Relaxed structures from a DFT study of an adlayer of N(CH3)2 on Co/Si-terminated CoSi(100)

They can include metastable forms and reference structures, such as a clean host or a free molecule. Learned potentials proposed many of the starting structures, and made any amorphous part.

A slab (C12Co48H36N6Si48), relaxed in rev-vdW-DF2 with the first 48 atoms held:
150
Lattice="12.4992 0 0 -3.1248 9.3744 0 0 0 25" pbc="T T F"
Co 0 2.219 6
Co 6.25 2.219 6
Co 3.125 5.344 6
Co 9.374 5.344 6
Co 0 8.469 6
Co 6.25 8.469 6
Si 0.983 0 6.055
Si 7.232 0 6.055
Si 4.107 3.125 6.055
Si 10.357 3.125 6.055
Si 0.983 6.25 6.055
Si 7.232 6.25 6.055
Si 4.687 0.58 6.874
Si 10.937 0.58 6.874
Co 2.468 1.562 6.929
Co 8.718 1.562 6.929
Si 1.562 3.704 6.874
Si 7.812 3.704 6.874
Co -0.657 4.687 6.929
Co 5.593 4.687 6.929
Si -1.562 6.829 6.874
Si 4.687 6.829 6.874
Co 2.468 7.812 6.929
Co 8.718 7.812 6.929
Co 4.687 2.468 8.21
Co 10.937 2.468 8.21
Co 1.562 5.593 8.21
Co 7.812 5.593 8.21
Co -1.562 8.718 8.21
Co 4.687 8.718 8.21
Si 0.58 1.562 8.264
Si 6.829 1.562 8.264
Si 3.704 4.687 8.264
Si 9.954 4.687 8.264
Si 0.58 7.812 8.264
Si 6.829 7.812 8.264
Co 5.344 0 9.139
Co 11.594 0 9.139
Si 3.125 0.983 9.084
Si 9.374 0.983 9.084
Co 2.219 3.125 9.139
Co 8.469 3.125 9.139
Si 0 4.107 9.084
Si 6.25 4.107 9.084
Co -0.906 6.25 9.139
Co 5.344 6.25 9.139
Si 3.125 7.232 9.084
Si 9.374 7.232 9.084
Co 0.023 2.223 10.418
Co 6.268 2.229 10.426
Co 3.144 5.34 10.41
Co 9.371 5.335 10.424
Co 0.018 8.483 10.415
Co 6.263 8.467 10.424
Si 7.237 0.002 10.476
Si 4.112 3.117 10.505
Si 10.36 3.114 10.482
Si 0.98 6.245 10.49
Si 7.227 6.221 10.508
Si -2.141 9.373 10.492
Si 4.695 0.571 11.293
Si 10.965 0.557 11.307
Co 8.745 1.534 11.33
Si 1.572 3.692 11.3
Co -0.635 4.662 11.324
Co 5.61 4.659 11.336
Si -1.558 6.814 11.279
Si 4.691 6.796 11.334
Co 2.477 7.773 11.292
Co 8.723 7.761 11.334
Co 2.492 1.52 11.363
Si 7.813 3.685 11.354
Co 4.739 2.473 12.622
Co 10.988 2.487 12.573
Co 1.617 5.623 12.59
Co -1.536 8.691 12.564
Co 4.715 8.747 12.562
Si 9.938 4.679 12.725
Co 7.799 5.598 12.667
Si 6.809 7.782 12.745
Si 0.586 1.517 12.808
Si 6.861 1.608 12.807
Si 3.737 4.633 12.788
Si 0.589 7.841 12.847
Co 2.277 9.322 13.342
Co 2.171 3.093 13.385
Co -0.928 6.233 13.416
Co 8.467 9.294 13.438
Si 9.497 0.879 13.548
Co 8.557 3.04 13.459
Co 5.323 6.155 13.49
Si 3.174 7.182 13.507
Si 3.293 0.933 13.641
Si 0.054 4.072 13.55
Si 9.46 7.142 13.57
Si 6.383 3.996 13.812
N -0.571 5.055 15.045
N 4.078 6.684 15.058
N 8.85 8.032 15.083
N 9.111 1.661 15.166
H 4.969 8.561 15.242
H 2.298 2.956 15.313
H 9.974 4.27 15.33
H 1.326 5.903 15.29
H 7.001 7.036 15.298
N 2.994 0.942 15.391
H 11.152 2.204 15.438
H 3.233 4.779 15.449
H -1.746 8.866 15.397
H 7.097 1.103 15.505
H 4.702 2.378 15.546
N 6.202 3.823 15.59
H 1.104 8.686 15.795
C 2.206 2.02 15.941
C 10.747 4.83 15.878
H 7.866 5.038 15.929
C 0.465 5.629 15.905
C 7.725 7.603 15.901
C 4.493 7.817 15.882
H 1.126 1.798 16.022
C 10.295 1.844 16.021
C 3.64 5.644 15.986
C -2.614 8.544 15.978
C 7.999 1.382 16.064
H 10.325 5.802 16.181
C 3.62 0.052 16.343
C 5.29 2.944 16.276
H 7.217 8.473 16.342
H 0.082 6.536 16.402
H 3.616 8.266 16.386
H 10.571 0.89 16.502
C 7.04 4.583 16.487
H 0.12 0.025 16.556
H 4.501 5.328 16.582
H 7.794 2.278 16.656
H 0.773 4.905 16.686
H 2.881 6.045 16.681
H 8.082 6.97 16.732
H 5.2 7.485 16.66
H -2.311 7.768 16.71
H 8.259 0.581 16.779
H 10.06 2.552 16.828
H 11.025 4.283 16.796
H 5.83 2.227 16.923
H 2.58 2.321 16.938
H 4.599 3.484 16.95
H 4.292 0.599 17.032
H 6.482 5.384 17.014
H -0.237 8.875 16.964
H 7.471 3.942 17.283

A slab (C14Co48H42N7Si48), relaxed in rev-vdW-DF2 with the first 48 atoms held:
159
Lattice="12.4992 0 0 -3.1248 9.3744 0 0 0 25" pbc="T T F"
Co 0 2.219 6
Co 6.25 2.219 6
Co 3.125 5.344 6
Co 9.374 5.344 6
Co 0 8.469 6
Co 6.25 8.469 6
Si 0.983 0 6.055
Si 7.232 0 6.055
Si 4.107 3.125 6.055
Si 10.357 3.125 6.055
Si 0.983 6.25 6.055
Si 7.232 6.25 6.055
Si 4.687 0.58 6.874
Si 10.937 0.58 6.874
Co 2.468 1.562 6.929
Co 8.718 1.562 6.929
Si 1.562 3.704 6.874
Si 7.812 3.704 6.874
Co -0.657 4.687 6.929
Co 5.593 4.687 6.929
Si -1.562 6.829 6.874
Si 4.687 6.829 6.874
Co 2.468 7.812 6.929
Co 8.718 7.812 6.929
Co 4.687 2.468 8.21
Co 10.937 2.468 8.21
Co 1.562 5.593 8.21
Co 7.812 5.593 8.21
Co -1.562 8.718 8.21
Co 4.687 8.718 8.21
Si 0.58 1.562 8.264
Si 6.829 1.562 8.264
Si 3.704 4.687 8.264
Si 9.954 4.687 8.264
Si 0.58 7.812 8.264
Si 6.829 7.812 8.264
Co 5.344 0 9.139
Co 11.594 0 9.139
Si 3.125 0.983 9.084
Si 9.374 0.983 9.084
Co 2.219 3.125 9.139
Co 8.469 3.125 9.139
Si 0 4.107 9.084
Si 6.25 4.107 9.084
Co -0.906 6.25 9.139
Co 5.344 6.25 9.139
Si 3.125 7.232 9.084
Si 9.374 7.232 9.084
Co 0.01 2.217 10.417
Co 6.264 2.221 10.433
Co 3.136 5.338 10.419
Co 9.389 5.335 10.426
Co 0.007 8.475 10.429
Co 6.272 8.483 10.398
Si 7.232 0.009 10.484
Si 4.109 3.091 10.508
Si 10.357 3.113 10.492
Si 7.244 6.226 10.481
Si 0.982 6.258 10.464
Si -2.138 9.363 10.505
Si 4.69 0.568 11.338
Si 10.953 0.552 11.325
Co 2.485 1.523 11.346
Co 8.718 1.572 11.347
Si 1.569 3.67 11.318
Si 7.835 3.685 11.333
Co 5.618 4.633 11.334
Co -0.656 4.655 11.316
Si -1.585 6.811 11.332
Si 4.704 6.803 11.284
Co 2.496 7.79 11.323
Co 8.736 7.784 11.289
Co 1.589 5.632 12.539
Co 10.969 2.457 12.61
Co 7.84 5.575 12.604
Co -1.553 8.705 12.645
Co 4.745 8.715 12.558
Co 4.699 2.471 12.665
Si 3.688 4.674 12.718
Si 6.863 7.736 12.686
Si 0.595 1.481 12.792
Si 6.837 1.526 12.832
Si 9.935 4.662 12.832
Si 0.566 7.828 12.765
Co 2.229 3.034 13.444
Co -0.859 6.122 13.397
Co 5.327 6.192 13.424
Co 2.254 9.29 13.44
Si 9.422 0.87 13.519
Si 0.08 4.006 13.48
Co 8.452 9.233 13.481
Co 8.459 3.001 13.643
Si 6.301 4.031 13.562
Si 3.24 7.164 13.55
Si 3.248 0.865 13.787
Si 9.514 7.196 13.836
N 10.258 0.196 15.032
N 1.056 3.613 15.015
H -0.591 6.611 14.964
H 6.089 7.741 15.047
N 5.67 4.924 15.06
N 2.714 8.054 15.106
H 3.775 4.014 15.203
H 1.87 5.525 15.184
H 0.38 1.671 15.437
H 4.564 9.006 15.359
N 8.306 2.989 15.516
H -1.418 5.021 15.539
H 7.536 5.762 15.528
H 0.793 7.321 15.483
N 3.04 0.775 15.571
H 6.724 1.621 15.56
H 10.834 2.106 15.575
N 9.854 6.794 15.609
H -1.794 8.964 15.598
C -1.384 6.115 15.655
C 6.752 8.335 15.693
H 4.682 2.029 15.823
C 4.474 4.595 15.819
C 1.475 4.741 15.831
H 7.633 7.743 15.887
C 0.668 2.585 15.959
H 9.171 4.84 15.958
C 6.617 5.452 16.032
C 1.66 7.676 16.03
C 3.815 8.489 15.957
C 10.614 1.156 16.06
H 3.994 5.53 16.145
C 7.346 2.208 16.245
C -1.035 9.347 16.291
C 3.929 1.517 16.43
C 9.083 3.837 16.387
H 0.63 5.115 16.427
H 4.268 7.623 16.477
H 11.487 0.809 16.633
H 1.516 2.377 16.618
H -0.159 2.95 16.597
H 10.109 3.464 16.558
H 2.241 4.421 16.551
H -0.869 6.314 16.613
H 6.159 6.3 16.561
H 1.378 8.545 16.625
H 4.731 4.013 16.722
H 2.014 6.904 16.739
H 6.247 8.541 16.653
H 3.434 9.172 16.73
H 9.779 1.279 16.768
H 6.834 4.697 16.8
H -0.562 8.484 16.796
H 6.677 2.836 16.871
C 9.397 7.208 16.935
H 7.84 1.512 16.956
H 3.387 2.27 17.039
H 9.109 8.267 16.976
H 1.589 0.541 17.097
H 4.457 0.87 17.16
H 8.553 6.607 17.32
H 8.622 3.927 17.389
H -2.28 7.08 17.658

A slab (C14Co48H42N7Si48), relaxed in rev-vdW-DF2 with the first 48 atoms held:
159
Lattice="12.4992 0 0 -3.1248 9.3744 0 0 0 25" pbc="T T F"
Co 0 2.219 6
Co 6.25 2.219 6
Co 3.125 5.344 6
Co 9.374 5.344 6
Co 0 8.469 6
Co 6.25 8.469 6
Si 0.983 0 6.055
Si 7.232 0 6.055
Si 4.107 3.125 6.055
Si 10.357 3.125 6.055
Si 0.983 6.25 6.055
Si 7.232 6.25 6.055
Si 4.687 0.58 6.874
Si 10.937 0.58 6.874
Co 2.468 1.562 6.929
Co 8.718 1.562 6.929
Si 1.562 3.704 6.874
Si 7.812 3.704 6.874
Co -0.657 4.687 6.929
Co 5.593 4.687 6.929
Si -1.562 6.829 6.874
Si 4.687 6.829 6.874
Co 2.468 7.812 6.929
Co 8.718 7.812 6.929
Co 4.687 2.468 8.21
Co 10.937 2.468 8.21
Co 1.562 5.593 8.21
Co 7.812 5.593 8.21
Co -1.562 8.718 8.21
Co 4.687 8.718 8.21
Si 0.58 1.562 8.264
Si 6.829 1.562 8.264
Si 3.704 4.687 8.264
Si 9.954 4.687 8.264
Si 0.58 7.812 8.264
Si 6.829 7.812 8.264
Co 5.344 0 9.139
Co 11.594 0 9.139
Si 3.125 0.983 9.084
Si 9.374 0.983 9.084
Co 2.219 3.125 9.139
Co 8.469 3.125 9.139
Si 0 4.107 9.084
Si 6.25 4.107 9.084
Co -0.906 6.25 9.139
Co 5.344 6.25 9.139
Si 3.125 7.232 9.084
Si 9.374 7.232 9.084
Co 0.001 2.21 10.422
Co 6.25 2.216 10.436
Co 3.146 5.336 10.391
Co 9.393 5.365 10.428
Co 0.005 8.471 10.416
Co 6.269 8.462 10.427
Si 4.115 3.094 10.495
Si 10.354 3.119 10.486
Si 0.988 6.236 10.471
Si 7.24 6.256 10.501
Si -2.139 9.363 10.514
Si 4.096 9.364 10.494
Si 10.933 0.547 11.344
Co 2.465 1.535 11.313
Co 8.724 1.532 11.284
Si 1.581 3.673 11.305
Si 7.763 3.705 11.312
Co -0.623 4.65 11.324
Co 5.611 4.674 11.287
Si 4.691 6.789 11.333
Si -1.522 6.854 11.305
Co 2.492 7.765 11.274
Si 4.67 0.523 11.351
Co 8.739 7.826 11.41
Co 4.656 2.375 12.605
Co 10.973 2.44 12.595
Co 1.622 5.591 12.552
Co 7.871 5.628 12.623
Co 4.715 8.711 12.592
Si 0.575 1.544 12.743
Si 3.75 4.596 12.683
Si 9.987 4.684 12.727
Co -1.506 8.821 12.697
Si 6.817 1.595 12.831
Si 0.607 7.793 12.761
Si 6.799 7.761 12.774
Co 8.475 3.118 13.351
Co -0.866 6.191 13.396
Co 2.295 9.177 13.437
Si 9.333 0.992 13.476
Co 2.189 3.088 13.493
Co 5.342 6.118 13.528
Si 9.562 7.109 13.514
Si 0.092 4.072 13.573
Si 3.183 7.085 13.577
Co 8.315 9.219 13.784
Si 3.199 1.008 13.91
Si 6.664 4.325 14.114
N 4.47 0.256 15.111
N 10.051 0.53 15.108
H 0.329 1.193 15.117
H 2.79 4.587 15.058
N -0.519 4.983 15.114
N 9.001 7.706 15.139
N 3.892 6.403 15.184
N 2.273 1.996 15.291
H 10.035 4.171 15.312
H 5.752 8.186 15.312
H 5.551 2.054 15.418
H 11.039 2.328 15.405
H 7.155 6.701 15.383
H 0.166 7.918 15.371
H 8.114 2.463 15.522
H 1.33 5.913 15.484
H -1.714 8.751 15.496
H 4.455 4.404 15.59
H 6.473 0.596 15.724
C 3.587 5.056 15.663
C 5.478 1.046 15.836
C 0.945 1.774 15.818
N 6.78 4.035 15.88
C 10.833 4.607 15.931
C 8.104 6.842 15.909
C 6.106 9.023 15.918
C 10.585 1.542 16.004
H 0.447 2.738 16.003
C 0.506 5.463 16.041
H 8.55 5.848 16.04
C -2.439 8.149 16.047
H 3.748 8.33 16.017
C 0.781 8.596 15.974
H 4.019 2.784 16.234
H 8.371 0.225 16.296
C 3.87 7.301 16.344
C 7.72 3.057 16.371
H 10.438 5.493 16.445
C 3.027 2.422 16.475
H -1.912 7.291 16.497
H 1.569 8.016 16.46
H 9.79 1.958 16.639
H 11.326 1.089 16.68
H 11.126 3.891 16.722
H 0.881 4.64 16.68
H 3.252 5.091 16.71
H 5.753 5.689 16.672
H 0.072 6.22 16.716
H 0.99 1.232 16.78
H 6.66 8.661 16.795
H 0.15 9.04 16.769
H 5.247 1.103 16.915
H 8.568 3.551 16.884
H 7.929 7.27 16.907
H -2.879 8.732 16.872
H 2.477 3.219 17.002
C 6.261 4.785 17.006
H 3.017 7.04 16.994
H 4.771 7.224 16.974
H 7.259 2.366 17.108
H 3.114 1.584 17.191
H 5.556 4.184 17.618
H 7.088 5.086 17.679

A slab (C14Co48H42N7Si48), relaxed in rev-vdW-DF2 with the first 48 atoms held:
159
Lattice="12.4992 0 0 -3.1248 9.3744 0 0 0 25" pbc="T T F"
Co 0 2.219 6
Co 6.25 2.219 6
Co 3.125 5.344 6
Co 9.374 5.344 6
Co 0 8.469 6
Co 6.25 8.469 6
Si 0.983 0 6.055
Si 7.232 0 6.055
Si 4.107 3.125 6.055
Si 10.357 3.125 6.055
Si 0.983 6.25 6.055
Si 7.232 6.25 6.055
Si 4.687 0.58 6.874
Si 10.937 0.58 6.874
Co 2.468 1.562 6.929
Co 8.718 1.562 6.929
Si 1.562 3.704 6.874
Si 7.812 3.704 6.874
Co -0.657 4.687 6.929
Co 5.593 4.687 6.929
Si -1.562 6.829 6.874
Si 4.687 6.829 6.874
Co 2.468 7.812 6.929
Co 8.718 7.812 6.929
Co 4.687 2.468 8.21
Co 10.937 2.468 8.21
Co 1.562 5.593 8.21
Co 7.812 5.593 8.21
Co -1.562 8.718 8.21
Co 4.687 8.718 8.21
Si 0.58 1.562 8.264
Si 6.829 1.562 8.264
Si 3.704 4.687 8.264
Si 9.954 4.687 8.264
Si 0.58 7.812 8.264
Si 6.829 7.812 8.264
Co 5.344 0 9.139
Co 11.594 0 9.139
Si 3.125 0.983 9.084
Si 9.374 0.983 9.084
Co 2.219 3.125 9.139
Co 8.469 3.125 9.139
Si 0 4.107 9.084
Si 6.25 4.107 9.084
Co -0.906 6.25 9.139
Co 5.344 6.25 9.139
Si 3.125 7.232 9.084
Si 9.374 7.232 9.084
Co 0.011 2.215 10.417
Co 6.261 2.22 10.43
Co 3.135 5.339 10.42
Co 9.392 5.336 10.429
Co 0.005 8.472 10.433
Co 6.272 8.484 10.397
Si 7.231 0.009 10.482
Si 4.105 3.091 10.508
Si 10.358 3.112 10.493
Si 7.246 6.227 10.477
Si 0.981 6.257 10.468
Si -2.137 9.36 10.512
Si 4.684 0.567 11.335
Si 10.956 0.551 11.325
Co 2.482 1.524 11.348
Co 8.719 1.571 11.344
Si 1.568 3.673 11.318
Si 7.83 3.683 11.322
Co 5.612 4.633 11.33
Co -0.651 4.652 11.312
Si -1.584 6.808 11.344
Si 4.706 6.804 11.283
Co 2.496 7.79 11.325
Co 8.743 7.785 11.283
Co 1.589 5.638 12.545
Co 10.968 2.455 12.613
Co 7.831 5.564 12.591
Co 4.749 8.721 12.553
Co 4.692 2.469 12.664
Si 3.688 4.675 12.722
Si 6.87 7.731 12.671
Co -1.546 8.705 12.665
Si 0.594 1.476 12.797
Si 6.833 1.532 12.822
Si 9.932 4.674 12.82
Si 0.566 7.824 12.776
Co 2.221 3.037 13.446
Co -0.88 6.131 13.419
Co 5.338 6.191 13.423
Co 2.254 9.305 13.438
Si 9.429 0.867 13.52
Si 0.078 4.011 13.474
Si 3.255 7.169 13.539
Co 8.454 9.222 13.484
Co 8.452 3 13.624
Si 6.294 4.025 13.558
Si 3.244 0.873 13.799
Si 9.54 7.214 13.903
N 10.246 0.153 15.028
N 1.044 3.624 15.014
H -1.153 5.461 15.019
H 5.997 7.738 15.015
N 5.686 4.915 15.067
N 2.706 8.067 15.073
H 3.774 4.044 15.216
H 1.892 5.518 15.178
H 0.798 7.276 15.329
H 0.346 1.691 15.441
H 4.528 9.061 15.399
N 8.34 2.965 15.492
H 7.585 5.698 15.532
N 3.012 0.821 15.584
H 6.672 1.715 15.605
H 10.807 2.05 15.629
H -1.751 8.913 15.633
N 9.777 6.796 15.675
C 6.715 8.279 15.652
H 4.663 2.066 15.84
H 10.21 3.83 15.774
C 4.483 4.617 15.828
C 1.47 4.752 15.828
H 7.573 7.639 15.775
C -1.452 6.151 15.881
C 1.61 7.68 15.937
C 0.62 2.611 15.96
C 6.654 5.42 16.034
C 3.76 8.536 15.967
C 10.604 1.085 16.081
H 4.018 5.564 16.145
H -0.654 6.863 16.103
C 2.076 0.019 16.323
C 7.355 2.262 16.264
C 9.267 3.697 16.316
C 3.91 1.553 16.444
H 0.622 5.154 16.401
H 4.202 7.687 16.523
H 1.261 8.559 16.477
H 11.49 0.745 16.636
H 1.447 2.41 16.648
H -0.225 2.986 16.566
H 2.218 4.424 16.564
H 8.908 4.703 16.576
H 6.217 6.278 16.564
H 6.259 8.464 16.641
H 4.727 4.038 16.736
H -1.485 5.432 16.723
H 1.938 6.94 16.69
H 3.327 9.224 16.707
H 9.775 1.167 16.802
H 6.854 4.666 16.808
H 6.747 2.919 16.921
H 8.974 8.357 16.907
H -0.54 8.613 16.92
H 7.837 1.537 16.954
C 9.326 7.323 16.965
H 1.505 0.605 17.066
H 3.373 2.301 17.062
H 4.435 0.89 17.165
H 9.474 3.171 17.27
H 8.524 6.713 17.425
H -2.331 7.325 17.677

A slab (C14Co48H42N7Si48), relaxed in rev-vdW-DF2 with the first 48 atoms held:
159
Lattice="12.4992 0 0 -3.1248 9.3744 0 0 0 25" pbc="T T F"
Co 0 2.219 6
Co 6.25 2.219 6
Co 3.125 5.344 6
Co 9.374 5.344 6
Co 0 8.469 6
Co 6.25 8.469 6
Si 0.983 0 6.055
Si 7.232 0 6.055
Si 4.107 3.125 6.055
Si 10.357 3.125 6.055
Si 0.983 6.25 6.055
Si 7.232 6.25 6.055
Si 4.687 0.58 6.874
Si 10.937 0.58 6.874
Co 2.468 1.562 6.929
Co 8.718 1.562 6.929
Si 1.562 3.704 6.874
Si 7.812 3.704 6.874
Co -0.657 4.687 6.929
Co 5.593 4.687 6.929
Si -1.562 6.829 6.874
Si 4.687 6.829 6.874
Co 2.468 7.812 6.929
Co 8.718 7.812 6.929
Co 4.687 2.468 8.21
Co 10.937 2.468 8.21
Co 1.562 5.593 8.21
Co 7.812 5.593 8.21
Co -1.562 8.718 8.21
Co 4.687 8.718 8.21
Si 0.58 1.562 8.264
Si 6.829 1.562 8.264
Si 3.704 4.687 8.264
Si 9.954 4.687 8.264
Si 0.58 7.812 8.264
Si 6.829 7.812 8.264
Co 5.344 0 9.139
Co 11.594 0 9.139
Si 3.125 0.983 9.084
Si 9.374 0.983 9.084
Co 2.219 3.125 9.139
Co 8.469 3.125 9.139
Si 0 4.107 9.084
Si 6.25 4.107 9.084
Co -0.906 6.25 9.139
Co 5.344 6.25 9.139
Si 3.125 7.232 9.084
Si 9.374 7.232 9.084
Co 0.02 2.212 10.427
Co 6.255 2.221 10.416
Co 3.126 5.335 10.422
Co 9.375 5.34 10.436
Co 0.019 8.49 10.428
Co 6.272 8.46 10.391
Si 0.991 0.007 10.501
Si 4.111 3.113 10.514
Si 10.347 3.115 10.494
Si 0.98 6.245 10.486
Si 7.241 6.219 10.495
Si 4.113 9.361 10.471
Si 10.942 0.54 11.332
Si 4.729 0.605 11.305
Co 8.743 1.516 11.273
Si 1.56 3.671 11.343
Co -0.65 4.657 11.284
Co 5.591 4.66 11.312
Si -1.611 6.83 11.312
Si 4.706 6.798 11.305
Co 2.503 7.774 11.325
Co 8.737 7.799 11.287
Co 2.491 1.577 11.409
Si 7.796 3.648 11.351
Co 10.967 2.461 12.592
Co 7.782 5.5 12.604
Co 1.599 5.565 12.595
Co 4.748 8.716 12.552
Co -1.501 8.754 12.623
Co 4.745 2.572 12.697
Si 3.701 4.668 12.743
Si 6.876 7.721 12.682
Si 0.615 7.808 12.728
Si 0.551 1.511 12.774
Si 6.858 1.544 12.761
Si 9.943 4.72 12.83
Co 8.546 2.927 13.436
Co -0.898 6.242 13.35
Co 2.261 9.316 13.396
Si 3.315 0.859 13.512
Si -0.04 4.116 13.476
Co 5.316 6.212 13.493
Co 8.469 9.243 13.529
Si 9.434 0.835 13.576
Si 3.219 7.196 13.573
Co 2.068 2.969 13.783
Si 6.328 4.132 13.911
Si 9.792 7.451 14.114
N 2.756 1.457 15.139
N 7.601 3.382 15.112
N 0.682 3.656 15.107
H 3.46 4.318 15.118
H 5.923 7.71 15.057
N 2.611 8.108 15.114
N 10.146 0.154 15.182
H -0.49 1.937 15.313
N 5.403 5.121 15.291
H 0.665 7.3 15.315
H 0.911 0.451 15.384
H 6.421 1.669 15.372
H 8.684 5.179 15.418
H 1.669 5.455 15.4
H 4.54 2.502 15.493
H -1.253 5.59 15.516
H 4.461 9.037 15.48
H 7.587 7.532 15.594
H 9.604 3.721 15.726
C 6.718 8.181 15.664
C 8.609 4.171 15.837
C 4.076 4.899 15.819
C 1.861 0.592 15.908
C -0.135 2.774 15.919
N 9.912 7.161 15.879
C 1.465 7.733 15.933
C 3.817 1.901 16.045
H 10.005 2.082 16.013
C 7.036 2.348 15.975
C 1.216 4.669 16.001
H 3.578 5.863 16.005
C 3.638 8.588 16.039
H -0.816 8.972 16.037
H 7.15 5.91 16.232
C 10.126 1.053 16.342
H -0.995 3.35 16.299
C -1.646 6.183 16.367
H 4.344 1.042 16.494
H 7.823 1.766 16.461
C 6.159 5.548 16.474
H 1.073 8.619 16.45
H 0.421 5.086 16.635
H 1.957 4.217 16.677
H 1.759 7.015 16.722
H 4.013 7.765 16.677
H 6.38 8.218 16.709
H 8.885 8.813 16.675
H 3.205 9.345 16.714
H 0.421 2.413 16.795
H 6.405 2.791 16.77
H 4.122 4.357 16.782
H 1.688 1.018 16.907
H 3.377 2.483 16.871
H 8.378 4.229 16.916
H -0.798 6.678 16.879
H 9.273 0.794 16.992
H 11.027 0.975 16.971
H 5.609 6.345 17.001
C 9.394 7.909 17.006
H 10.395 5.491 17.104
H 6.247 4.71 17.19
H 8.69 7.308 17.619
H -2.277 8.21 17.679

A slab (C16Co48H48N8Si48), relaxed in rev-vdW-DF2 with the first 48 atoms held:
168
Lattice="12.4992 0 0 -3.1248 9.3744 0 0 0 25" pbc="T T F"
Co 0 2.219 6
Co 6.25 2.219 6
Co 3.125 5.344 6
Co 9.374 5.344 6
Co 0 8.469 6
Co 6.25 8.469 6
Si 0.983 0 6.055
Si 7.232 0 6.055
Si 4.107 3.125 6.055
Si 10.357 3.125 6.055
Si 0.983 6.25 6.055
Si 7.232 6.25 6.055
Si 4.687 0.58 6.874
Si 10.937 0.58 6.874
Co 2.468 1.562 6.929
Co 8.718 1.562 6.929
Si 1.562 3.704 6.874
Si 7.812 3.704 6.874
Co -0.657 4.687 6.929
Co 5.593 4.687 6.929
Si -1.562 6.829 6.874
Si 4.687 6.829 6.874
Co 2.468 7.812 6.929
Co 8.718 7.812 6.929
Co 4.687 2.468 8.21
Co 10.937 2.468 8.21
Co 1.562 5.593 8.21
Co 7.812 5.593 8.21
Co -1.562 8.718 8.21
Co 4.687 8.718 8.21
Si 0.58 1.562 8.264
Si 6.829 1.562 8.264
Si 3.704 4.687 8.264
Si 9.954 4.687 8.264
Si 0.58 7.812 8.264
Si 6.829 7.812 8.264
Co 5.344 0 9.139
Co 11.594 0 9.139
Si 3.125 0.983 9.084
Si 9.374 0.983 9.084
Co 2.219 3.125 9.139
Co 8.469 3.125 9.139
Si 0 4.107 9.084
Si 6.25 4.107 9.084
Co -0.906 6.25 9.139
Co 5.344 6.25 9.139
Si 3.125 7.232 9.084
Si 9.374 7.232 9.084
Co 0.026 2.225 10.433
Co 6.274 2.224 10.428
Co 3.134 5.336 10.41
Co 9.393 5.33 10.406
Si 7.241 6.268 10.434
Co -0.002 8.481 10.418
Co 6.27 8.481 10.414
Si 7.247 -0.001 10.492
Si 4.111 3.11 10.492
Si 10.37 3.114 10.492
Si 0.971 6.238 10.472
Si -2.141 9.373 10.528
Si 4.694 0.577 11.301
Si 10.965 0.553 11.346
Si 1.6 3.684 11.314
Si 7.856 3.653 11.295
Si 4.691 6.791 11.335
Co 2.5 7.792 11.271
Co 8.739 7.814 11.287
Co 2.475 1.576 11.378
Co 8.726 1.55 11.373
Co -0.644 4.668 11.351
Co 5.541 4.669 11.363
Si -1.635 6.839 11.358
Co 7.765 5.542 12.455
Co 4.746 2.465 12.62
Co 10.96 2.455 12.603
Co 1.578 5.579 12.576
Co 4.755 8.674 12.603
Si 9.889 4.705 12.733
Si 0.594 7.757 12.655
Si 6.89 7.761 12.716
Co -1.467 8.782 12.718
Si 0.59 1.559 12.829
Si 3.688 4.621 12.818
Si 6.887 1.487 12.857
Si 6.403 3.949 13.395
Co 2.243 9.272 13.392
Si 0.061 4.042 13.479
Co -1.035 6.295 13.501
Si 3.094 7.168 13.49
Si 9.486 0.838 13.617
Si 3.256 0.884 13.613
Co 8.528 9.268 13.564
Co 8.506 2.913 13.731
Co 2.276 2.994 13.728
Co 5.23 6.205 13.689
Si -2.44 7.807 14.516
H 7.821 6.265 14.802
N -0.631 4.939 14.942
N 6.172 4.929 14.912
N 4.204 0.138 15.043
N 10.359 0.22 15.144
H 10.086 3.832 15.141
N 3.822 6.785 15.138
H 0.025 7.69 15.079
H 6.444 7.648 15.228
H 1.187 5.79 15.348
H 4.646 8.677 15.332
H 7.008 1.025 15.352
H 0.535 1.334 15.418
H -0.06 2.953 15.478
C 7.396 5.507 15.467
H 4.603 3.765 15.58
H 8.137 4.724 15.58
H 2.943 4.915 15.559
H 1.713 7.599 15.583
C 0.817 8.21 15.631
H 4.896 1.968 15.746
N 2.027 2.807 15.668
C 10.739 4.489 15.723
H 10.879 2.145 15.776
N 8.268 2.653 15.786
C 0.711 2.312 15.91
C 5.574 4.101 15.942
C 0.328 5.44 15.905
C 6.995 8.354 15.855
H 10.18 5.371 16.026
C 4.161 7.934 15.955
C 4.592 1.006 16.14
H 6.231 3.243 16.102
C 3.292 5.811 16.077
H 7.959 7.937 16.135
C 10.73 1.157 16.188
C 7.571 1.466 16.183
H 1.984 0.322 16.346
N -2.29 7.92 16.339
H 7.148 5.948 16.445
H 3.256 8.365 16.41
H -0.126 6.247 16.497
H 8.252 0.701 16.602
H 11.086 3.961 16.628
H 0.618 4.641 16.602
H 5.411 0.554 16.707
H 11.625 0.785 16.694
H 2.468 6.262 16.651
H 0.525 8.297 16.685
H 3.755 1.117 16.835
H 4.048 5.572 16.826
H 4.81 7.614 16.781
H 6.435 8.546 16.785
H 5.49 4.635 16.9
H 9.943 1.194 16.951
H 6.868 1.677 17.014
H 0.488 2.217 16.986
C 2.607 3.099 16.974
H 3.675 3.299 16.971
H 8.989 6.292 16.996
C -1.666 9.028 17.033
C 8.536 3.29 17.081
H 9.098 4.218 17.057
C 9.636 7.079 17.38
H 2.115 3.972 17.456
H 0.714 0.24 17.608
H 7.587 3.512 17.62
H 2.439 2.259 17.675
H 9.09 2.601 17.753
H -0.945 8.652 17.788
H -2.07 6.603 17.995
H 9.018 7.691 18.072
